Relaxed structures from a DFT study of the (-401) twin boundary in β-Ga2O3

They can include metastable forms and reference structures, such as a clean host or a free molecule. Learned potentials proposed many of the starting structures, and made any amorphous part.

One form of the boundary (48 Ga and 72 O atoms), relaxed in r2SCAN:
120
Lattice="3.0397 0 0 1.5198 11.7712 0 0.5897 -5.901 35.419" pbc="T T T"
O 2.268 9.315 0.399
O 0.773 4.622 0.776
Ga 3.789 8.02 0.956
Ga 2.292 1.582 1.253
O 3.799 11.521 1.328
O 2.27 7.006 1.633
Ga 2.294 5.171 1.652
Ga 2.275 10.522 2.012
O 0.772 2.155 2.111
O 3.781 9.213 2.571
O 2.302 4.32 3.309
O 0.756 -0.397 3.742
Ga 0.779 3.002 3.853
Ga 3.744 8.348 4.218
O 3.716 6.513 4.347
O 2.301 1.997 4.505
Ga 2.275 0.166 4.624
Ga 2.209 5.496 4.953
O 2.225 8.867 5.095
O 0.856 4.164 5.483
O 2.256 -0.746 6.242
O 2.061 6.245 6.795
Ga 2.221 9.782 6.804
O 0.858 1.425 7.028
Ga 1.226 3.249 7.072
O 3.723 8.733 7.485
Ga 3.567 6.916 7.578
Ga 2.337 0.537 7.881
O 2.769 3.755 8.011
O 0.639 -0.856 8.416
O 1.945 1.672 9.448
O 3.305 6.533 9.411
Ga 3.067 3.195 9.886
Ga 1.886 10.004 10.047
O 1.572 4.271 10.395
Ga 1.775 6.097 10.407
O 3.4 9.112 10.627
O 3.327 -0.218 10.952
Ga 1.8 0.884 11.219
O 3.302 2.248 11.606
O 1.829 7.085 11.993
Ga 3.359 8.418 12.512
O 1.81 0.202 13.016
O 3.327 4.968 13.089
Ga 3.331 3.134 13.222
O 1.837 9.424 13.17
Ga 3.331 -0.55 13.629
Ga 1.813 5.976 13.748
O 1.81 2.643 14.112
O 3.345 7.294 14.246
O 3.331 0.365 15.291
O 1.813 5.126 15.493
Ga 1.812 1.656 15.792
Ga 3.338 8.115 15.947
O 1.815 -1.826 16.091
O 3.332 2.699 16.43
Ga 3.333 4.528 16.361
O 1.818 7.573 16.834
Ga 3.333 -0.825 16.853
O 1.813 0.449 17.428
O 3.337 5.421 17.991
O 3.331 -1.702 18.585
Ga 1.816 6.695 18.566
O 1.818 3.171 18.989
Ga 1.816 1.342 19.058
O 3.335 7.696 19.328
Ga 1.811 -2.245 19.472
Ga 3.338 4.214 19.627
O 3.336 0.744 19.926
O 1.818 5.505 20.128
O 1.805 -1.424 21.173
O 3.339 3.228 21.307
Ga 3.337 -0.106 21.672
Ga 1.819 6.421 21.79
O 3.313 -3.554 22.249
Ga 1.818 2.736 22.197
O 1.823 0.903 22.33
O 3.339 5.669 22.403
Ga 1.79 -2.548 22.907
O 3.32 -1.215 23.426
O 1.847 3.622 23.813
Ga 3.349 4.986 24.2
O 1.823 6.088 24.467
O 1.749 -3.242 24.792
Ga 3.374 -0.227 25.012
O 3.577 1.599 25.024
Ga 3.263 -4.134 25.372
Ga 2.082 2.675 25.533
O 1.844 -0.663 26.008
O 3.204 4.198 25.971
O 4.511 6.726 27.003
O 2.38 2.115 27.408
Ga 2.812 5.333 27.538
Ga 1.583 -1.046 27.841
O 1.427 -2.863 27.934
Ga 3.923 2.621 28.347
O 4.291 4.445 28.391
Ga 2.929 -3.912 28.616
O 3.088 -0.375 28.624
O 2.893 6.616 29.177
O 4.293 1.707 29.936
O 2.925 -2.997 30.324
Ga 2.94 0.375 30.466
Ga 2.874 5.704 30.795
O 2.848 3.873 30.914
O 1.434 -0.643 31.072
Ga 1.406 -2.478 31.201
Ga 4.37 2.869 31.566
O 4.393 6.267 31.677
O 2.847 1.55 32.11
O 1.368 -3.343 32.849
O 4.377 3.715 33.308
Ga 2.874 -4.651 33.407
O 2.879 -1.136 33.786
Ga 2.856 0.699 33.767
O 1.351 -5.651 34.092
Ga 2.857 4.288 34.166
Ga 1.36 -2.15 34.463
O 4.376 1.249 34.643
O 2.882 -3.445 35.02

One form of the boundary (52 Ga and 78 O atoms), relaxed in r2SCAN:
130
Lattice="3.0397 0 0 1.5198 11.7712 0 0.0646 0.0611 39.1197" pbc="T T T"
O 3.779 9.304 0.337
O 2.285 4.611 0.836
Ga 2.264 7.993 0.916
Ga 0.806 1.615 1.323
O 2.323 11.547 1.3
O 3.782 6.997 1.59
Ga 0.766 5.165 1.715
Ga 3.834 10.51 1.914
O 2.326 2.167 2.2
O 2.232 9.204 2.51
O 0.758 4.355 3.398
O 3.902 11.356 3.649
Ga 2.346 3.045 3.96
Ga 2.052 8.407 4.193
O 2.061 6.567 4.308
Ga 0.865 0.166 4.474
O 0.844 1.991 4.563
Ga 3.586 5.637 5.011
O 3.57 8.968 5.051
O 2.418 4.158 5.594
O 2.489 11.252 6.188
O 3.464 6.318 6.787
Ga 3.42 9.686 6.872
Ga 2.905 3.622 7.293
O 2.806 1.704 7.43
O 1.897 8.782 7.394
Ga 1.271 0.641 7.628
Ga 1.864 6.957 7.84
O 1.392 4.13 8.221
O 3.467 10.921 8.507
O 3.279 7.116 9.14
O 3.026 2.717 9.962
Ga 1.506 3.693 10.152
Ga 3.132 10.499 10.291
O 1.503 0.48 10.838
Ga 3.177 6.51 10.837
O 1.658 5.414 10.86
O 1.609 9.654 10.977
Ga 3.026 1.478 11.475
O 1.509 2.765 12.039
O 3.113 7.574 12.374
Ga 1.574 8.909 12.846
O 3.05 0.565 13.163
O 3.087 9.908 13.51
O 1.554 5.427 13.632
Ga 1.54 3.598 13.656
Ga 3.051 11.709 13.936
Ga 3.078 6.467 14.205
O 3.06 3.056 14.518
O 1.569 7.777 14.642
O 1.543 0.837 15.59
O 3.074 5.588 15.965
Ga 3.066 2.137 16.183
Ga 1.559 8.578 16.344
O 1.552 10.415 16.41
Ga 1.554 4.995 16.821
O 1.547 3.157 16.864
Ga 3.071 11.409 17.148
O 3.078 8.029 17.225
O 3.068 0.928 17.757
O 1.553 5.864 18.474
O 3.073 10.55 18.859
Ga 3.074 7.157 18.991
Ga 3.071 1.834 19.387
O 3.07 3.661 19.478
O 1.555 8.172 19.641
Ga 1.554 9.998 19.733
Ga 1.55 4.675 20.129
O 1.551 1.283 20.261
O 3.071 5.968 20.645
O 1.557 10.904 21.363
O 1.546 3.803 21.895
Ga 1.553 0.424 21.972
Ga 3.07 6.837 22.298
O 3.077 8.675 22.256
O 3.072 1.417 22.71
Ga 3.065 3.255 22.776
Ga 1.558 9.696 22.937
O 1.55 6.244 23.154
O 3.082 10.995 23.53
O 3.055 4.055 24.478
O 1.564 8.776 24.601
Ga 1.546 5.365 24.915
Ga 1.573 0.123 25.184
O 3.071 6.405 25.488
Ga 3.084 8.234 25.464
O 1.538 1.924 25.61
O 1.574 11.267 25.956
Ga 3.05 2.923 26.274
O 1.512 4.258 26.746
O 3.116 9.068 27.081
Ga 1.598 10.355 27.644
O 3.015 2.179 28.143
Ga 1.447 5.322 28.283
O 2.967 6.418 28.26
O 3.121 11.353 28.282
Ga 1.493 1.333 28.829
Ga 3.118 8.139 28.968
O 1.598 9.115 29.157
O 1.346 4.717 29.98
O 1.157 0.911 30.612
O 3.232 7.702 30.899
Ga 2.76 4.875 31.28
Ga 3.353 11.191 31.491
O 2.727 3.05 31.726
O 1.818 10.129 31.689
Ga 1.719 8.21 31.827
Ga 1.204 2.146 32.247
O 1.16 5.514 32.333
O 2.136 0.58 32.931
O 2.206 7.675 33.526
O 1.054 2.864 34.069
Ga 1.038 6.196 34.109
O 3.78 9.842 34.557
Ga 3.759 11.666 34.645
O 2.563 5.265 34.811
Ga 2.572 3.425 34.927
Ga 2.278 8.787 35.159
O 0.722 0.477 35.471
O 3.866 7.477 35.721
O 2.392 2.628 36.61
O 2.298 9.665 36.92
Ga 0.79 1.322 37.206
Ga 3.858 6.667 37.405
O 0.842 4.835 37.53
O 2.302 0.286 37.819
Ga 3.818 10.217 37.797
Ga 2.36 3.84 38.204
O 2.339 7.222 38.284
O 0.846 2.528 38.782

One form of the boundary (100 Ga and 150 O atoms), relaxed in r2SCAN:
250
Lattice="6.0794 0 0 1.5198 11.7712 0 0.5997 0.3286 37.3255" pbc="T T T"
O 3.8 9.299 0.359
O 6.843 9.297 0.361
O 2.277 4.631 0.818
O 5.317 4.63 0.815
Ga 2.281 7.998 0.919
Ga 5.32 7.999 0.914
Ga 0.759 1.587 1.284
Ga 3.8 1.588 1.292
O 2.284 11.52 1.299
O 5.328 11.521 1.296
O 3.801 7.006 1.624
O 6.838 7.007 1.629
Ga 0.756 5.172 1.705
Ga 3.798 5.17 1.714
Ga 3.806 10.502 1.947
Ga 6.846 10.5 1.953
O 2.276 2.153 2.149
O 5.321 2.151 2.152
O 2.279 9.195 2.536
O 5.322 9.198 2.527
O 0.751 4.335 3.368
O 3.793 4.313 3.359
O 3.818 11.374 3.658
O 6.86 11.364 3.673
Ga 2.289 3.054 3.89
Ga 5.305 3.053 3.896
Ga 5.299 8.284 4.145
Ga 2.27 8.289 4.162
O 2.274 6.484 4.388
O 5.279 6.478 4.369
Ga 0.785 0.212 4.484
Ga 3.816 0.174 4.513
O 0.76 2.029 4.526
O 3.8 1.996 4.521
O 3.793 8.844 5.029
O 6.815 8.82 5.045
Ga 6.814 5.504 5.073
Ga 3.783 5.524 5.159
O 2.295 4.211 5.552
O 5.291 4.196 5.567
O 2.324 11.046 6.09
O 5.353 10.974 6.1
Ga 6.888 9.856 6.594
Ga 3.783 9.762 6.675
O 6.769 6.308 6.82
O 3.759 6.323 6.991
O 2.283 1.444 7.055
O 5.298 1.425 7.131
Ga 2.254 3.281 7.171
Ga 5.387 3.28 7.208
O 2.27 8.789 7.463
Ga 0.775 0.442 7.746
O 5.058 8.744 7.742
Ga 3.779 0.49 7.767
Ga 2.147 6.863 7.848
Ga 5.351 6.853 7.917
O 0.793 3.646 8.123
O 3.814 3.692 8.105
O 6.928 10.835 8.226
O 3.922 10.968 8.235
O 6.862 7.683 9.117
Ga 1.509 9.427 9.357
Ga 4.686 9.72 9.401
O 2.287 5.806 9.495
O 5.237 5.794 9.548
O 0.727 0.891 9.567
O 3.682 1.166 9.6
Ga 3.73 4.722 9.664
O 3.114 9.424 10.296
Ga 5.275 1.508 10.431
Ga 2.065 1.848 10.472
Ga 6.835 6.415 10.527
O 6.14 9.882 10.499
O 3.258 3.369 10.922
O 6.441 2.889 10.969
O 1.612 7.694 11.749
O 4.834 7.805 11.785
O 5.001 0.685 12.099
O 1.973 0.757 12.06
Ga 3.299 8.954 12.163
Ga 6.276 9.052 12.245
O 6.405 5.549 12.363
Ga 6.363 3.699 12.586
Ga 3.31 3.816 12.728
O 3.31 5.619 12.694
O 1.827 10.056 12.815
O 4.791 10.101 12.935
Ga 1.979 11.868 12.946
Ga 3.459 0.127 12.954
Ga 4.815 6.659 13.28
Ga 1.798 6.654 13.368
O 1.79 3.175 13.502
O 4.849 3.169 13.47
O 3.269 7.887 13.918
O 6.346 7.82 13.963
O 0.345 0.976 14.61
O 3.382 0.998 14.621
O 1.787 5.669 15.031
O 4.866 5.676 14.989
Ga 1.817 2.286 15.213
Ga 4.86 2.283 15.199
Ga 3.323 8.742 15.55
Ga 6.362 8.711 15.579
O 6.383 10.545 15.592
O 3.338 10.567 15.599
O 3.339 3.315 15.85
O 6.366 3.292 15.878
Ga 6.355 5.128 15.928
Ga 3.337 5.153 15.893
Ga 1.821 11.565 16.245
Ga 4.866 11.564 16.241
O 1.814 8.164 16.433
O 4.832 8.162 16.43
O 1.834 1.097 16.81
O 4.871 1.088 16.807
O 3.342 6 17.561
O 6.37 6.002 17.577
O 1.816 10.706 17.992
O 4.855 10.705 17.989
Ga 1.818 7.303 18.151
Ga 4.85 7.306 18.159
Ga 1.825 1.956 18.468
Ga 4.864 1.954 18.465
O 1.825 3.789 18.509
O 4.865 3.789 18.497
O 3.334 8.311 18.829
O 6.374 8.31 18.817
Ga 3.334 10.146 18.861
Ga 6.374 10.144 18.857
Ga 3.348 4.794 19.167
Ga 6.381 4.796 19.174
O 3.344 1.395 19.336
O 6.383 1.393 19.334
O 1.829 6.098 19.749
O 4.857 6.1 19.764
O 3.328 11.012 20.519
O 6.365 11.003 20.515
O 3.367 3.938 20.896
O 6.385 3.935 20.892
Ga 3.333 0.536 21.085
Ga 6.378 0.535 21.081
Ga 4.862 6.947 21.433
Ga 1.844 6.972 21.397
O 1.833 8.808 21.448
O 4.86 8.785 21.476
O 4.861 1.533 21.726
O 1.816 1.554 21.734
Ga 1.837 3.388 21.747
Ga 4.876 3.358 21.776
Ga 3.339 9.817 22.126
Ga 6.382 9.814 22.112
O 3.333 6.424 22.336
O 6.412 6.431 22.294
O 4.817 11.102 22.704
O 7.854 11.123 22.715
O 4.93 4.213 23.408
O 1.853 4.28 23.363
O 6.409 8.924 23.824
O 3.35 8.931 23.855
Ga 3.384 5.441 24.045
Ga 6.401 5.446 23.957
Ga 6.22 0.232 24.379
O 3.408 1.999 24.39
Ga 4.74 11.973 24.371
O 6.372 2.044 24.511
O 4.889 6.481 24.631
Ga 4.889 8.284 24.598
Ga 1.835 8.401 24.74
O 1.794 6.55 24.962
Ga 1.923 3.048 25.08
Ga 4.9 3.146 25.162
O 3.198 11.415 25.227
O 6.226 11.343 25.266
O 3.365 4.295 25.541
O 6.587 4.406 25.576
O 4.941 8.73 26.403
O 1.758 9.211 26.356
O 2.059 2.218 26.826
Ga 1.364 5.685 26.798
Ga 6.134 10.252 26.853
Ga 2.924 10.592 26.894
O 5.085 2.676 27.029
Ga 4.469 7.377 27.661
O 4.517 10.933 27.725
O 2.962 6.306 27.777
O 5.912 6.294 27.83
O 7.472 11.209 27.759
Ga 3.513 2.38 27.925
Ga 6.69 2.673 27.969
O 1.337 4.417 28.209
O 4.277 1.131 29.091
O 1.271 1.264 29.1
O 4.385 8.407 29.22
O 7.406 8.454 29.203
Ga 2.848 5.247 29.409
Ga 6.052 5.237 29.477
O 3.141 3.356 29.584
Ga 4.42 11.609 29.558
Ga 7.424 11.658 29.58
O 5.929 3.311 29.863
Ga 2.812 8.82 30.118
Ga 5.944 8.818 30.154
O 2.901 10.675 30.194
O 4.44 5.777 30.334
O 5.916 10.656 30.27
O 1.43 5.792 30.506
Ga 1.311 2.244 30.731
Ga 4.416 2.338 30.651
O 2.846 1.126 31.225
O 5.875 1.054 31.235
O 2.908 7.904 31.759
O 5.904 7.889 31.774
Ga 4.416 6.576 32.166
O 1.384 3.28 32.281
O 4.406 3.256 32.296
Ga 1.385 6.595 32.252
O 4.399 10.104 32.805
O 7.439 10.07 32.799
Ga 4.383 11.925 32.813
Ga 7.414 11.888 32.842
O 5.925 5.615 32.938
O 2.92 5.622 32.957
Ga 2.9 3.815 33.181
Ga 5.929 3.811 33.163
Ga 2.893 9.047 33.43
Ga 5.91 9.046 33.435
O 1.339 0.736 33.653
O 4.381 0.726 33.668
O 4.405 7.787 33.966
O 7.448 7.765 33.957
O 2.877 2.902 34.798
O 5.92 2.905 34.789
O 2.877 9.948 35.174
O 5.922 9.946 35.177
Ga 1.353 1.599 35.373
Ga 4.392 1.598 35.379
Ga 4.4 6.93 35.611
Ga 7.442 6.928 35.62
O 1.361 5.093 35.696
O 4.398 5.094 35.702
O 2.871 0.579 36.029
O 5.914 0.58 36.027
Ga 4.399 10.512 36.034
Ga 7.44 10.512 36.041
Ga 2.879 4.101 36.412
Ga 5.918 4.102 36.406
O 2.882 7.47 36.51
O 5.921 7.469 36.507
O 1.356 2.802 36.964
O 4.399 2.801 36.967

One form of the boundary (48 Ga and 72 O atoms), relaxed in r2SCAN:
120
Lattice="3.0397 0 0 1.5198 11.7712 0 0.7839 -5.4181 35.5207" pbc="T T T"
O 1.535 3.422 0.399
O 1.51 10.505 0.778
Ga 3.053 2.127 0.966
O 3.034 5.642 1.301
Ga 3.013 7.477 1.26
O 1.534 1.113 1.63
Ga 3.029 11.049 1.655
Ga 1.518 4.64 1.979
O 1.492 8.062 2.11
O 3.061 3.328 2.577
O 3.031 10.23 3.335
O 1.515 5.491 3.689
Ga 1.472 8.891 3.873
O 3.201 0.664 4.342
Ga 3.117 2.52 4.25
O 2.983 7.871 4.468
Ga 3.036 6.036 4.575
Ga 1.679 -0.315 4.932
O 1.594 2.944 5.17
O 4.438 10.062 5.526
O 3.066 5.102 6.14
O 1.884 0.447 6.821
Ga 1.573 4.049 6.812
O 3.574 7.538 7.201
Ga 3.904 9.422 7.182
Ga 3.429 1.179 7.591
O 3.138 2.984 7.631
Ga 2.056 6.882 8.133
O 2.402 9.896 8.12
O 1.693 5.1 8.481
O 0.768 0.89 9.439
O 4.445 7.947 9.557
Ga 2.763 4.304 9.878
Ga 2.449 9.451 10.056
O 2.428 -1.281 10.507
Ga 2.299 0.555 10.458
O 1.226 3.464 10.649
O 2.836 5.949 10.705
Ga 4.333 6.973 11.218
O 2.713 8.365 11.693
O 2.564 1.454 12.057
Ga 1.179 2.828 12.523
O 4.279 6.237 12.965
O 1.109 -0.69 13.17
O 2.716 3.785 13.226
Ga 2.678 9.248 13.303
Ga 2.759 5.571 13.692
Ga 2.631 0.346 13.796
O 4.197 8.722 14.175
O 1.122 1.65 14.299
O 2.704 6.488 15.325
O 2.644 -0.523 15.551
Ga 4.198 7.788 15.863
Ga 1.139 2.463 15.991
O 4.2 4.298 16.132
Ga 1.125 -1.111 16.415
O 2.672 8.826 16.494
O 2.659 1.932 16.891
Ga 2.684 5.29 16.898
O 4.213 6.572 17.468
O 1.131 -0.219 18.053
Ga 2.66 1.063 18.623
O 2.684 4.421 18.629
O 2.672 -2.473 19.026
Ga 4.219 7.464 19.105
O 1.143 2.055 19.389
Ga 4.204 3.89 19.53
Ga 1.145 -1.435 19.658
O 2.7 6.876 19.969
O 2.639 -0.135 20.196
O 4.221 4.703 21.222
O 1.147 -2.369 21.345
Ga 2.712 6.007 21.724
Ga 2.584 0.782 21.829
Ga 2.666 -2.895 22.218
O 2.628 2.568 22.295
O 4.235 7.044 22.351
O 1.064 0.116 22.556
Ga 4.164 3.525 22.998
O 2.78 4.899 23.464
O 2.63 -2.012 23.828
Ga 1.01 -0.62 24.303
O 2.507 0.404 24.815
O 4.118 2.889 24.871
O 2.916 7.634 25.014
Ga 3.045 5.798 25.063
Ga 2.894 -3.098 25.465
Ga 2.58 2.049 25.642
O 0.899 -1.594 25.964
O 4.575 5.463 26.082
O 3.65 1.253 27.04
O 2.941 -3.543 27.401
Ga 3.288 -0.529 27.388
O 2.206 3.369 27.89
Ga 1.915 5.174 27.93
Ga 1.439 -3.069 28.339
O 1.77 -1.185 28.32
Ga 3.771 2.304 28.708
O 3.459 5.906 28.7
O 2.277 1.251 29.381
O 0.905 -3.709 29.994
O 3.75 3.409 30.351
Ga 3.665 6.668 30.589
Ga 2.307 0.317 30.946
O 2.361 -1.518 31.053
O 2.142 5.689 31.179
Ga 2.227 3.833 31.271
Ga 3.872 -2.538 31.648
O 3.828 0.862 31.832
O 2.313 -3.877 32.185
O 2.283 3.025 32.944
O 3.851 -1.709 33.411
Ga 3.825 1.713 33.542
Ga 2.314 -4.696 33.866
O 3.81 5.241 33.891
O 2.309 0.711 34.22
Ga 2.331 -1.124 34.261
Ga 2.291 4.226 34.555
O 3.833 -4.152 34.743
O 3.809 2.932 35.122
